Relaxed point defects in In6TeSb3Zr10Ni4Pt6 (P1)

Each is one defect in a periodic cell, named by the atoms that it adds and removes. Nearby atoms may have rearranged, and its site needn't be the most stable one. Unless it was free, the lattice is the bulk crystal's, which may come from another functional.

One In vacancy (In11Ni8Pt12Sb6Te2Zr20, net moment 0.8 μB), relaxed in r2SCAN:
59
Lattice="9.9311 0.0003 6.2746 9.9328 -0.0096 -6.2773 -0.0038 9.9662 -6.2681" pbc="T T T"
In 10.016 9.918 -12.459
In 9.007 6.992 -9.366
Te 12.915 8.956 -9.375
Zr 9.971 9.938 -9.321
Ni 14.847 9.939 -7.861
Pt 6.93 5.939 -7.796
Ni 11 7.979 -7.819
Ni 4.922 9.948 -7.849
Sb 11.913 6.096 -6.258
Zr 8.909 7.037 -6.298
Zr 10.967 2.863 -6.192
Sb 7.941 3.93 -6.24
In 5.829 7.991 -6.242
In 15.786 7.987 -6.229
Zr 2.999 9.038 -6.235
Zr 12.913 9.033 -6.249
In 10.006 9.931 -6.199
Zr 4.924 5.036 -6.084
Zr 14.841 5.058 -6.056
Pt 9.945 4.995 -4.705
Ni 13.764 7.103 -4.687
Pt 7.907 8.976 -4.665
Ni 11.978 0.917 -4.6
Pt 5.972 2.979 -4.63
Ni 3.896 7.023 -4.638
Pt 17.838 8.959 -4.622
Zr 3.947 2.024 -3.063
Zr 13.871 1.989 -3.084
In 10.952 2.934 -3.148
Zr 7.969 4.033 -3.087
Zr 17.976 3.978 -3.122
Zr 2.001 5.979 -3.093
Zr 11.93 6.013 -3.145
In 9.005 7.019 -3.059
Zr 5.92 7.919 -3.082
Zr 15.805 7.865 -3.116
Te 12.914 9.005 -3.094
Zr 9.979 9.935 -3.068
Sb 6.878 0.933 -3.044
In 4.936 5.031 -3.045
Pt 18.863 1.935 -1.528
Pt 8.924 1.975 -1.511
Pt 2.968 4.015 -1.455
Pt 12.937 4.021 -1.515
Pt 6.954 5.991 -1.473
Ni 11.03 7.996 -1.546
Zr 16.817 0.902 0.019
Zr 6.865 0.959 0.033
In 13.937 1.916 0.046
Zr 11.041 2.885 0.044
Sb 7.968 4.004 0.046
Sb 11.969 6.128 0.015
Zr 8.979 7.07 0.021
In 3.947 1.941 0.063
Ni 11.978 0.935 1.638
Pt 10.003 4.975 1.564
Pt 5.976 2.989 1.661
In 10.974 2.911 3.149
Sb 6.88 0.932 3.241
